Relaxed surfaces of ZrAs2 (Pnnm)

Miller indices refer to the conventional cell with roughly a = 9.3 Å, b = 13.9 Å, c = 3.7 Å. A slab's termination, or an adsorbate's site, needn't be the most stable one. Unless it was free, the lattice is the bulk crystal's, which may come from another functional.

A (110) slab (32 As and 16 Zr atoms), relaxed in r2SCAN:
48
Lattice="3.6353 0 0 0 16.7568 0 0 0 30.7035" pbc="T T F"
As 0 16.129 7.322
As 1.818 14.522 7.725
As 0 10.99 8.655
As 1.818 2.54 8.961
As 1.818 6.3 9.241
Zr 0 8.148 9.57
Zr 1.818 16.563 9.653
Zr 0 4.405 10.071
Zr 1.818 12.81 10.091
As 1.818 10.082 10.338
As 0 1.666 10.707
As 0 14.865 10.706
As 1.818 4.387 12.164
As 0 8.907 12.168
As 0 12.496 12.187
As 1.818 0.608 12.586
Zr 1.818 14.535 12.868
Zr 0 6.216 12.951
Zr 1.818 10.75 13.257
Zr 0 2.592 13.411
As 1.818 8.041 14.102
As 0 15.019 15.012
As 1.818 12.94 15.185
As 0 5.006 15.315
As 0 10.826 15.389
As 1.818 2.893 15.518
As 0 0.814 15.691
As 1.818 7.792 16.601
Zr 0 13.241 17.292
Zr 1.818 5.083 17.447
Zr 1.818 1.298 17.836
Zr 0 9.617 17.753
As 1.818 15.225 18.117
As 0 3.336 18.517
As 0 6.926 18.536
As 1.818 11.446 18.54
As 0 0.968 19.997
As 0 14.167 19.996
As 1.818 5.751 20.366
Zr 1.818 3.022 20.613
Zr 0 11.428 20.632
Zr 0 7.685 21.133
Zr 1.818 16.026 21.051
As 1.818 9.533 21.463
As 1.818 13.293 21.743
As 0 4.843 22.048
As 1.818 1.31 22.979
As 0 16.461 23.382

A (100) slab (32 As and 16 Zr atoms), relaxed in r2SCAN:
48
Lattice="3.6353 0 0 0 13.8692 0 0 0 33.6668" pbc="T T F"
As 0 7.917 7.585
Zr 1.818 9.853 7.975
As 1.818 12.648 8.461
As 0 2.382 9.09
Zr 1.818 6.782 9.27
As 0 11.14 9.572
As 1.818 3.973 9.703
Zr 0 13.769 10.501
As 1.818 9.156 10.597
As 0 6.153 11.194
Zr 0 3.424 11.904
As 1.818 1.381 12.012
As 1.818 12.468 12.224
Zr 0 10.429 12.323
As 0 7.715 13.168
Zr 0 0.079 13.766
As 1.818 4.549 13.754
As 1.818 9.626 14.247
As 0 2.727 14.698
Zr 1.818 7.005 15.201
As 0 11.493 15.189
As 1.818 0.798 15.816
Zr 1.818 3.504 16.67
As 0 5.543 16.748
As 0 8.326 16.919
Zr 1.818 10.365 16.997
As 1.818 13.072 17.851
As 0 2.376 18.477
Zr 1.818 6.864 18.466
As 0 11.142 18.968
As 1.818 4.243 19.42
As 1.818 9.32 19.912
Zr 0 13.791 19.901
As 0 6.154 20.499
Zr 0 3.44 21.344
As 1.818 1.401 21.442
As 1.818 12.489 21.654
Zr 0 10.445 21.763
As 0 7.716 22.473
As 1.818 4.713 23.07
Zr 0 0.1 23.166
As 1.818 9.896 23.964
As 0 2.73 24.095
Zr 1.818 7.087 24.397
As 0 11.487 24.577
As 1.818 1.221 25.206
Zr 1.818 4.017 25.691
As 0 5.952 26.082

A (010) slab (16 As and 8 Zr atoms), relaxed in r2SCAN with the first 10 atoms held:
24
Lattice="3.6353 0 0 0 9.404 0 0 0 27.8721" pbc="T T F"
As 0 6.739 11.569
Zr 0 0.104 12.317
Zr 1.818 4.806 12.396
As 1.818 2.037 13.144
As 1.818 7.703 13.438
As 0 4.773 14.435
As 0 1.008 15.021
Zr 1.818 3.06 15.749
Zr 1.818 6.344 15.898
As 0 8.396 16.627
As 1.818 9.214 7.652
As 1.818 3.533 8.16
Zr 0 1.654 8.889
Zr 0 7.638 9.073
As 1.818 5.512 9.573
As 1.818 9.398 10.217
As 0 2.974 11.286
As 0 4.602 17.233
As 1.818 1.676 18.185
As 1.818 7.285 18.558
Zr 1.818 4.504 19.222
Zr 0 9.286 19.199
As 0 2.522 20.146
As 0 6.511 20.326

A (101) slab (64 As and 32 Zr atoms), relaxed in r2SCAN:
96
Lattice="10.0822 0 0 0 13.8692 0 0 0 28.5122" pbc="T T F"
As 9.323 0.731 7.598
As 4.281 6.203 7.598
As 1.287 9.542 8.032
As 6.328 11.262 8.032
As 6.283 2.85 8.229
As 1.242 4.085 8.229
Zr 2.09 6.94 8.77
As 7.828 7.809 8.813
As 2.786 12.995 8.813
Zr 7.131 13.863 8.77
Zr 8.864 10.285 9.129
Zr 3.823 10.519 9.129
Zr 8.902 3.148 9.225
Zr 3.861 3.786 9.225
As 4.675 1.006 9.401
As 9.716 5.929 9.401
Zr 5.386 6.942 9.84
Zr 0.345 13.862 9.84
As 6.368 9.602 9.98
As 1.327 11.202 9.98
As 1.575 2.474 10.119
As 6.616 4.461 10.119
As 3.13 8.379 10.786
As 8.171 12.425 10.786
As 8.194 1.341 10.986
As 3.153 5.594 10.986
As 9.651 9.215 11.503
As 4.61 11.589 11.503
As 4.974 2.727 11.584
As 10.015 4.208 11.584
Zr 5.912 0.1 11.998
Zr 0.871 6.834 11.998
As 6.542 7.753 12.277
As 1.501 13.051 12.277
Zr 2.326 10.374 12.496
Zr 7.367 10.43 12.496
Zr 7.561 3.414 12.612
Zr 2.519 3.52 12.612
As 3.347 0.821 12.881
As 8.389 6.113 12.881
Zr 3.979 7.053 13.188
Zr 9.02 13.751 13.188
As 4.891 9.678 13.501
As 9.932 11.126 13.501
As 0.194 2.381 13.62
As 5.235 4.553 13.62
As 1.692 8.313 14.215
As 6.733 12.49 14.215
As 6.878 1.379 14.297
As 1.837 5.556 14.297
As 8.376 9.316 14.893
As 3.335 11.488 14.893
As 3.678 2.743 15.012
As 8.719 4.191 15.012
Zr 4.591 0.119 15.324
Zr 9.632 6.816 15.324
As 5.222 7.756 15.631
As 0.181 13.048 15.631
Zr 1.009 10.349 15.901
Zr 6.05 10.455 15.901
Zr 6.243 3.44 16.017
Zr 1.202 3.495 16.017
As 2.027 0.818 16.235
As 7.069 6.116 16.235
Zr 2.658 7.035 16.514
Zr 7.699 13.769 16.514
As 3.595 9.661 16.928
As 8.636 11.142 16.928
As 9.001 2.28 17.009
As 3.96 4.654 17.009
As 0.375 8.275 17.527
As 5.417 12.529 17.527
As 5.439 1.445 17.726
As 0.398 5.49 17.726
As 6.994 9.409 18.393
As 1.953 11.395 18.393
As 2.201 2.667 18.532
As 7.242 4.267 18.532
Zr 3.183 0.008 18.673
Zr 8.224 6.927 18.673
As 3.894 7.94 19.111
As 8.935 12.864 19.111
Zr 9.75 10.083 19.287
Zr 4.709 10.721 19.287
Zr 9.787 3.35 19.383
Zr 4.746 3.584 19.383
Zr 6.48 0.006 19.742
As 0.742 0.875 19.699
As 5.783 6.06 19.699
Zr 1.439 6.929 19.742
As 2.286 9.784 20.284
As 7.327 11.019 20.284
As 7.282 2.607 20.481
As 2.241 4.327 20.481
As 9.329 7.666 20.914
As 4.288 13.138 20.914
